Relaxed structures: amorphous Si59B21Al20 oxynitride with 33% N

A learned potential made each cell by melting and quenching, and DFT then relaxed it at 0 K.

A cell of the glass, with its volume free (Al8B8N20O40Si23), relaxed in r2SCAN+rVV10:
99
Lattice="10.6711 0 0 0 10.6711 0 0 0 10.6711" pbc="T T T"
Si 6.643 1.963 0.003
Si 8.998 6.149 0.122
Al 6.706 4.968 0.338
O 5.855 9.025 0.306
Si 0.656 1.373 0.362
N 8.564 4.557 0.448
O 7.42 6.723 0.429
O 3.711 0.476 0.815
O 10.077 0.477 0.909
O 5.202 5.252 1.093
N 1.908 7.602 1.106
O 9.885 6.977 1.198
Si 0.273 8.182 1.176
O 3.58 3.132 1.39
O 6.166 2.033 1.548
O 1.573 1.56 1.708
Si 3.218 1.583 1.833
Si 4.232 4.458 2.073
Si 9.743 0.006 2.402
O 2.992 5.473 2.424
Si 2.817 7.07 2.402
O 4.174 7.934 2.562
N 0.013 9.191 2.554
O 8.15 10.337 2.71
Si 5.542 2.228 3.058
N 4.065 1.358 3.323
N 5.221 3.884 3.374
N 9.681 1.317 3.526
O 6.2 6.392 3.479
O 1.777 7.459 3.788
Si 8.075 0.796 3.916
Si 5.093 7.508 3.864
O 6.797 1.77 3.962
O 10.329 3.703 4.042
O 7.827 4.449 3.978
Si 0.293 8.438 4.068
B 10.483 2.325 4.215
Si 6.298 4.933 4.213
O 9.782 7.477 4.548
O 5.834 8.666 4.684
N 3.891 6.664 4.81
Al 3.681 0.683 4.976
Si 9.1 4.309 4.959
B 2.596 7.095 5.017
O 0.74 1.879 5.104
O 0.711 9.475 5.225
O 7.971 0.163 5.391
N 3.392 9.623 5.528
B 9.229 7 5.744
O 5.965 5.079 5.801
O 8.901 2.948 5.868
N 9.18 5.619 6.037
Si 1.977 9.121 6.25
Al 5.087 9.191 6.164
N 5.277 0.768 6.316
N 2.717 1.648 6.347
B 1.297 1.839 6.339
N 1.916 7.338 6.269
Al 4.616 5.991 6.364
Si 6.955 0.529 6.608
O 8.784 7.895 6.704
O 4.763 7.68 7.179
O 6.835 9.646 7.224
Si 4.06 1.449 7.355
Si 9.124 2.468 7.385
N 3.316 5.18 7.447
Si 1.91 6.173 7.529
O 7.827 1.471 7.599
N 0.282 1.899 7.586
O 0.619 5.332 7.709
Si 8.273 8.945 7.813
N 1.72 9.691 7.809
Al 9.568 5.363 7.866
B 3.174 3.875 8.018
N 4.393 2.99 8.065
O 9.432 10.002 8.123
Al 0.315 0.013 8.411
O 3.767 0.352 8.546
N 8.996 3.727 8.465
O 2.064 3.325 8.623
B 2.845 10.003 8.65
B 0.855 2.717 8.797
Al 4.136 7.508 8.795
B 5.328 3.268 8.988
O 2.331 6.962 9.009
O 7.673 8.331 9.165
O 9.439 6.398 9.28
O 5.475 6.804 9.581
N 3.397 9.056 9.662
O 1.285 0.514 9.817
O 5.946 0.793 9.861
N 6.18 3.511 9.944
N 0.149 2.752 10.123
Si 9.16 3.305 10.12
Si 6.565 7.839 10.223
Si 2.01 8.158 10.166
O 0.46 8.73 10.277
O 8.248 1.998 10.525
Al 4.759 10.295 10.456

A cell of the glass, with its volume free (Al8B8N20O40Si23), relaxed in r2SCAN+rVV10:
99
Lattice="10.5191 0 0 0 10.5191 0 0 0 10.5191" pbc="T T T"
O 10.395 3.849 0.234
Al 2.73 9.734 0.23
Al 10.196 8.149 0.304
Al 6.307 2.524 0.533
O 4.951 6.216 0.549
B 5.941 5.318 0.645
O 3.237 0.807 0.713
O 3.879 8.549 0.703
O 8.012 10.303 0.711
O 1.305 8.646 0.926
N 8.031 2.958 1.003
N 3.193 3.469 0.983
O 6.399 8.32 1.078
Si 4.979 7.649 1.39
O 6.898 5.442 1.588
Si 3.713 1.926 1.739
N 9.006 7.954 1.728
Si 7.701 9.021 1.698
O 2.751 6.481 1.88
N 5.39 2.098 2.04
Si 0.038 3.934 2.056
Si 7.889 4.262 2.118
Si 2.907 4.846 2.09
Si 1.92 7.864 2.277
N 9.364 5.082 2.442
N 10.346 2.358 2.499
O 1.409 4.511 2.593
Si 9.592 6.796 2.801
O 2.745 9.145 2.919
O 4.951 7.371 3.021
O 2.992 1.405 3.142
O 4.006 4.579 3.236
N 0.636 7.357 3.242
O 7.371 9.489 3.199
O 7.188 3.666 3.448
Si 6.203 2.355 3.533
B 10.24 1.801 3.645
Si 3.023 10.45 3.84
O 7.177 1.172 4.005
B 7.482 10.376 4.22
B 4.669 6.883 4.258
O 9.036 6.88 4.468
N 5.128 2.7 4.849
Si 4.512 4.358 4.805
N 10.161 1.282 4.903
N 4.377 10.337 4.887
O 1.791 10.401 4.866
N 5.46 5.847 4.982
Al 0.264 7.548 4.998
N 3.536 7.441 5.113
O 7.92 9.995 5.44
B 8.56 6.06 5.52
Si 0.458 10.441 5.676
Si 4.646 1.313 5.791
O 9.279 4.919 5.816
N 3.205 4.578 5.865
Si 4.228 8.864 5.905
O 10.42 8.988 5.876
N 1.039 6.274 6.021
Si 2.74 6.228 6.13
Si 10.216 2.167 6.347
O 7.667 6.492 6.406
N 5.752 8.333 6.446
O 0.772 3.423 6.462
Si 6.029 6.628 6.479
Si 0.16 5.01 6.633
O 3.373 1.763 6.674
Al 6.978 9.673 6.813
O 5.754 0.708 6.92
O 8.79 2.445 6.909
O 0.457 0.872 7.111
O 3.165 9.307 7.059
Al 2.784 3.296 7.165
O 6.701 3.338 7.42
O 3.067 6.442 7.741
B 7.96 3.116 7.765
N 5.472 5.822 7.878
B 4.095 5.611 8.109
O 10.485 5.016 8.235
B 3.208 9.876 8.308
Si 5.823 0.492 8.63
N 3.821 4.146 8.569
Al 5.698 4.133 8.575
N 7.355 10.261 8.556
O 1.866 2.594 8.938
O 4.493 10.128 8.873
Al 0.938 0.958 8.953
O 8.438 3.524 8.994
N 2.056 10.093 9.096
O 5.816 1.821 9.538
O 9.643 9.113 9.519
N 9.741 1.253 9.718
Si 8.649 10.36 9.7
Si 0.361 5.219 9.771
Si 2.762 3.696 9.854
O 1.929 5.099 10.013
Si 9.126 2.74 10.261
O 5.936 4.197 10.345
O 10.284 6.488 10.417

A cell of the glass, with its volume free (Al7B8N19O40Si23), relaxed in r2SCAN+rVV10:
97
Lattice="10.7355 0 0 0 10.7355 0 0 0 10.7355" pbc="T T T"
N 6.999 5.715 0.326
B 2.52 6.157 0.393
O 0.346 1.393 0.479
O 9.522 5.157 0.533
O 7.965 3.01 0.584
Si 6.967 1.788 0.686
Si 4.016 1.903 0.787
O 7.204 8.472 1.023
Si 10.408 9.219 1.124
O 5.53 2.142 1.237
N 1.713 6.673 1.324
O 3.363 3.285 1.375
O 0.716 3.812 1.408
Al 7.968 4.547 1.369
O 3.535 0.554 1.501
N 9.732 7.696 1.574
O 1.222 9.309 1.587
O 7.509 0.691 1.737
Al 10.562 6.063 1.689
Si 0.149 2.276 1.775
B 8.799 0.586 2.143
O 3.65 8.764 2.15
Si 2.158 8.137 2.217
Si 8.364 8.515 2.246
N 9.303 10.012 2.18
Si 2.109 3.599 2.265
N 9.548 1.777 2.607
O 1.499 2.102 2.762
Si 3.861 10.291 2.782
O 7.725 4.561 3.044
O 10.216 5.371 3.243
O 2.357 4.674 3.397
O 5.342 10.43 3.36
O 1.882 7.772 3.756
N 7.554 8.439 3.771
O 2.718 10.607 3.892
Si 8.925 4.884 4.079
Al 6.853 10.154 4.105
Si 9.369 1.838 4.325
Al 1.859 1.272 4.388
N 7.961 0.908 4.613
O 2.933 2.576 4.85
Si 2.57 4.125 4.928
N 9.275 3.467 4.989
O 8.413 6.088 5.042
Si 7.341 7.279 5.033
N 0.191 1.58 5.12
B 2.203 7.882 5.067
O 5.786 6.723 5.24
O 3.707 5.063 5.521
O 3.422 8.377 5.562
O 1.163 4.261 5.724
Si 0.002 3.137 5.84
N 5.525 2.04 5.858
O 1.262 7.397 5.922
Si 7 1.21 5.964
O 6.449 10.321 6.052
Si 5.021 5.678 6.219
O 6.148 4.491 6.378
O 7.575 8.007 6.486
B 5.739 3.257 6.718
B 4.507 1.849 6.944
B 3.689 8.552 6.91
O 3.269 1.319 7.225
Si 6.659 9.126 7.205
N 7.821 1.703 7.417
O 10.422 3.021 7.436
Si 1.274 7.593 7.531
N 5.057 8.54 7.519
N 4.343 6.105 7.791
O 2.618 8.533 7.801
N 5.057 2.796 7.877
O 10.599 8.14 7.995
Si 8.99 2.788 8.09
O 2.496 3.712 8.345
O 1.576 6.154 8.255
B 5.003 7.36 8.406
N 7.782 9.728 8.395
Si 2.633 2.042 8.607
Si 2.927 5.311 8.573
O 8.501 4.162 8.717
Si 7.826 0.619 8.772
O 1.273 1.167 8.89
Al 9.307 8.72 8.958
O 9.365 1.392 9.195
B 4.835 2.909 9.264
O 8.414 7.264 9.576
N 5.607 7.261 9.66
Si 0.05 0.639 9.836
N 3.831 1.974 9.831
O 5.472 3.852 9.948
Al 8.537 5.462 9.853
O 6.847 1.05 9.963
N 10.249 9.807 10.197
Al 5.292 5.508 10.289
N 3.348 5.602 10.25
Si 7.008 7.376 10.593

A cell of the glass, with its volume free (Al8B8N20O40Si23), relaxed in r2SCAN+rVV10:
99
Lattice="10.7646 0 0 0 10.7646 0 0 0 10.7646" pbc="T T T"
N 2.368 0.845 0.133
Al 3.217 5.95 0.065
O 5.077 1.158 0.231
O 9.998 5.782 0.151
Si 8.965 7.051 0.161
B 0.505 6.169 0.415
O 6.53 4.577 0.722
N 5.211 7.859 0.688
O 0.846 3.171 1.143
O 0.613 7.215 1.341
B 3.937 7.966 1.425
N 2.879 8.937 1.573
Si 2.576 10.682 1.568
N 8.268 7.292 1.717
Si 5.091 1.544 1.808
N 3.312 6.64 1.93
Al 6.456 7.467 2.025
Si 1.886 7.635 2.212
B 1.365 3.196 2.28
Si 6.132 4.317 2.287
O 6.532 1.237 2.401
N 4.78 3.234 2.419
O 1.197 10.739 2.424
N 3.868 0.577 2.478
O 5.708 5.864 2.798
B 8.741 6.567 2.814
O 9.552 5.435 2.923
O 5.832 8.56 3.188
N 7.398 3.764 3.337
N 1.975 3.236 3.436
O 8.986 0.864 3.56
Al 7.582 1.931 3.565
Al 4.123 6.213 3.684
O 1.344 7.445 3.734
Si 3.709 3.252 3.793
Si 1.092 10.417 4.024
Si 8.46 4.843 4.055
O 7.983 6.57 4.077
B 6.239 9.488 4.071
Si 3.944 0.335 4.182
O 10.719 9.258 4.173
B 0.265 7.956 4.462
O 7.559 9.499 4.497
N 2.691 9.99 4.606
O 5.362 10.418 4.587
N 3.726 4.715 4.733
Si 8.471 0.038 4.842
O 0.648 0.985 4.766
N 3.648 1.884 4.849
O 3.841 7.472 4.803
Al 1.803 2.181 4.989
O 7.384 1.261 5.313
N 10.436 7.227 5.543
O 8.816 4.802 5.601
Si 3.225 8.702 5.626
Al 8.754 6.6 5.833
O 9.38 10.461 6.114
Si 2.819 4.677 6.202
O 1.589 3.412 6.293
O 1.888 8.394 6.512
O 1.846 5.863 6.656
Si 0.871 7.158 6.737
O 4.343 9.072 6.729
O 6.228 2.931 7.045
Al 6.97 1.344 7.068
O 7.688 7.113 7.09
O 0.422 1.376 7.329
Si 9.835 0.43 7.489
N 3.819 4.267 7.514
Si 5.476 4.155 7.596
O 6.039 0.028 7.714
Si 0.712 2.936 7.715
N 8.54 1.391 8
O 10.049 3.636 8.005
Si 5.11 9.555 8.057
O 0.174 7.337 8.191
O 10.318 9.967 8.409
Si 6.908 6.893 8.474
N 6.199 5.258 8.579
O 4.05 2.063 8.945
N 5.825 8.167 8.874
Si 9.141 2.622 8.995
Si 3.285 3.521 9.025
N 1.678 3.131 9.055
Si 0.058 8.659 9.146
N 3.871 9.98 9.256
B 2.914 8.897 9.549
O 8.008 3.535 9.698
O 1.579 8.943 9.676
O 3.566 7.605 9.776
N 7.767 6.468 9.899
Si 3.822 0.814 9.979
O 10.141 1.915 10.044
Si 7.169 4.86 10.003
B 5.016 7.932 10.062
O 3.871 4.47 10.21
O 9.737 8.344 10.304
Al 1.03 2.116 10.487
O 1.563 5.711 10.536

A cell of the glass, with its volume free (Al8B8N20O40Si23), relaxed in r2SCAN+rVV10:
99
Lattice="10.53 0 0 0 10.53 0 0 0 10.53" pbc="T T T"
N 6.952 8.814 0.148
O 3.717 2.611 0.173
B 1.959 4.959 0.308
Si 8.658 9.075 0.268
N 0.605 4.503 0.448
O 8.972 0.044 0.604
O 9.116 2.798 0.57
O 2.917 0.324 0.737
O 0.959 9.199 0.784
Si 7.522 2.872 1.091
O 6.871 4.323 1.324
N 4.576 8.599 1.398
Al 4.014 3.672 1.534
N 2.895 5.072 1.457
O 9.263 8.144 1.476
Al 9.365 1.328 1.628
Si 6.248 8.285 1.592
Si 3.973 10.231 1.734
O 5.248 0.664 1.815
Si 10.493 5.123 1.919
Si 0.287 8.226 1.931
O 8.937 5.43 2.158
N 0.894 6.665 2.176
N 7.688 1.763 2.375
N 6.637 6.921 2.504
Si 7.346 5.35 2.555
B 3.791 8.331 2.56
O 0.161 1.086 2.671
Si 6.542 0.616 2.81
Si 2.377 5.974 2.781
O 6.887 9.463 2.822
O 4.656 3.18 2.985
O 0.36 4.074 3.126
N 3.229 9.514 3.113
O 3.649 7.072 3.178
O 0.482 9.048 3.383
Si 0.073 0.123 3.925
O 6.955 4.473 3.866
Al 6.947 7.876 4.108
Al 5.851 3.121 4.209
O 5.948 1.097 4.278
B 1.071 4.235 4.298
N 2.046 5.336 4.322
Al 2.047 9.291 4.491
O 9.118 10.501 4.51
O 8.232 6.94 4.772
Si 4.14 7.442 4.922
N 5.396 8.522 4.946
O 1.251 0.201 5.011
O 4.511 5.923 5.259
O 0.861 3.509 5.404
N 2.562 7.826 5.45
Al 5.598 10.295 5.534
O 0.038 6.432 5.564
Si 1.635 6.388 5.645
N 5.287 3.429 5.967
Si 9.01 6.129 5.957
Si 8.698 0.192 6.088
O 8.862 4.5 6.247
O 7.184 10.261 6.166
O 9.005 1.766 6.336
Si 5.269 5.08 6.397
O 6.667 5.873 6.602
N 4.466 0.652 6.726
Si 4.338 2.389 6.904
O 2.087 5.533 7.045
O 9.561 9.71 7
Al 1.366 3.647 7.058
Si 9.079 3.163 7.194
O 2.879 2.873 7.315
N 8.741 6.996 7.429
N 4.59 5.394 7.949
Si 7.152 6.765 7.884
N 0.742 7.83 7.888
Si 9.717 8.336 7.874
B 4.628 0.558 8.133
O 6.423 8.196 8.096
O 7.713 2.902 8.157
N 10.468 3.314 8.156
Si 3.068 6.023 8.342
B 1.781 8.305 8.519
N 5.027 2.024 8.583
N 3.127 7.726 8.683
O 7.103 0.244 8.759
Si 6.794 1.831 8.905
B 5.535 5.142 9.037
B 3.536 9.055 8.981
N 4.668 9.909 9.009
O 2.174 9.706 9.109
O 6.708 5.824 9.177
Si 6.317 9.382 9.184
O 9.204 8.692 9.364
O 2.457 5.207 9.573
B 4.571 2.906 9.741
O 5.192 4.145 9.894
Al 0.042 3.022 9.969
O 0.712 1.323 10.273
O 6.686 2.139 10.466
Si 1.543 10.511 10.524

A cell of the glass, with its volume free (Al8B9N21O42Si24), relaxed in r2SCAN+rVV10:
104
Lattice="10.9622 0 0 0 10.9622 0 0 0 10.9622" pbc="T T T"
Si 8.087 8.537 0.087
N 2.321 8.808 0.132
B 2.34 1.982 0.269
Si 7.047 0.034 0.447
N 0.148 10.044 0.554
B 9.94 6.79 0.741
N 1.881 3.075 0.774
Si 5.287 5.789 0.915
Al 1.852 10.517 0.908
O 5.676 0.706 0.978
B 0.598 3.508 1.013
O 9.414 5.613 0.983
N 6.922 9.364 0.951
N 8.56 0.658 1.084
B 9.665 4.22 1.145
N 4.801 7.358 1.152
O 8.508 3.416 1.25
O 9.133 7.896 1.3
Si 3.293 8.143 1.288
O 4.401 2.806 1.819
O 4.077 9.519 1.992
Si 8.366 2.042 2.102
N 10.814 3.905 2.157
O 6.064 5.188 2.16
Al 5.707 8.719 2.153
Si 5.405 1.62 2.256
O 3.315 5.09 2.279
O 2.418 7.503 2.518
O 2.051 10.889 2.61
O 6.864 2.052 2.777
Si 3.555 3.596 2.954
Al 9.19 8.085 3.117
Si 3.464 10.523 3.202
O 4.533 0.778 3.344
O 9.367 2.076 3.404
Si 2.98 6.28 3.431
O 2.177 3.081 3.649
O 7.974 6.984 3.646
Si 10.194 3.46 3.697
O 10.675 7.676 3.787
O 9.075 4.609 3.924
Al 5.573 5.325 3.881
N 6.006 9.31 3.925
O 8.561 9.552 3.962
O 4.429 6.658 4.054
N 4.543 3.868 4.328
B 7.195 9.981 4.253
N 1.789 5.693 4.525
O 3.619 9.653 4.56
Si 8.329 5.799 4.657
O 10.58 0.067 4.756
Si 1.725 4.021 4.931
B 4.968 9.649 4.914
Al 0.548 6.939 5.042
N 7.421 0.17 5.102
N 0.106 3.485 5.249
N 6.835 5.287 5.237
Si 9.06 10.609 5.276
O 4.991 1.79 5.948
Si 4.35 3.294 5.921
O 9.271 6.18 5.977
O 5.285 10.192 6.148
Si 6.13 0.643 6.193
Si 0.175 0.003 6.319
N 2.65 3.53 6.33
B 0.142 2.821 6.568
O 0.738 7.686 6.559
O 0.37 1.523 6.783
Si 6.418 5.059 6.792
O 1.469 10.156 6.819
N 9.637 10.34 6.873
N 5.106 4.208 7.223
O 6.935 1.133 7.471
Si 1.524 8.68 7.545
Si 8.863 6.436 7.565
N 0.263 3.508 7.945
Si 2.1 3.917 7.905
O 8.747 7.956 7.879
N 7.295 5.791 8.01
N 3.042 8.267 8.009
B 0.189 4.998 8.148
O 1.476 5.465 8.115
O 10.021 5.671 8.402
B 4.219 7.971 8.381
Al 9.566 9.35 8.401
O 5.435 7.637 8.716
O 8.435 2.679 8.945
O 0.454 8.862 8.903
Si 7.097 1.76 8.962
O 3.12 3.542 9.054
Al 4.836 3.89 9.115
Si 6.42 6.467 9.378
O 5.824 2.572 9.465
Al 10.091 2.689 9.451
O 7.09 0.392 9.838
O 10.381 1.049 9.904
N 8.989 9.593 10.109
N 5.443 5.334 10.236
O 7.506 7.189 10.332
Si 0.693 8.681 10.629
O 2.695 0.79 10.919
O 10.574 3.707 10.879
O 0.025 7.195 10.94
Si 9.785 10.923 10.947
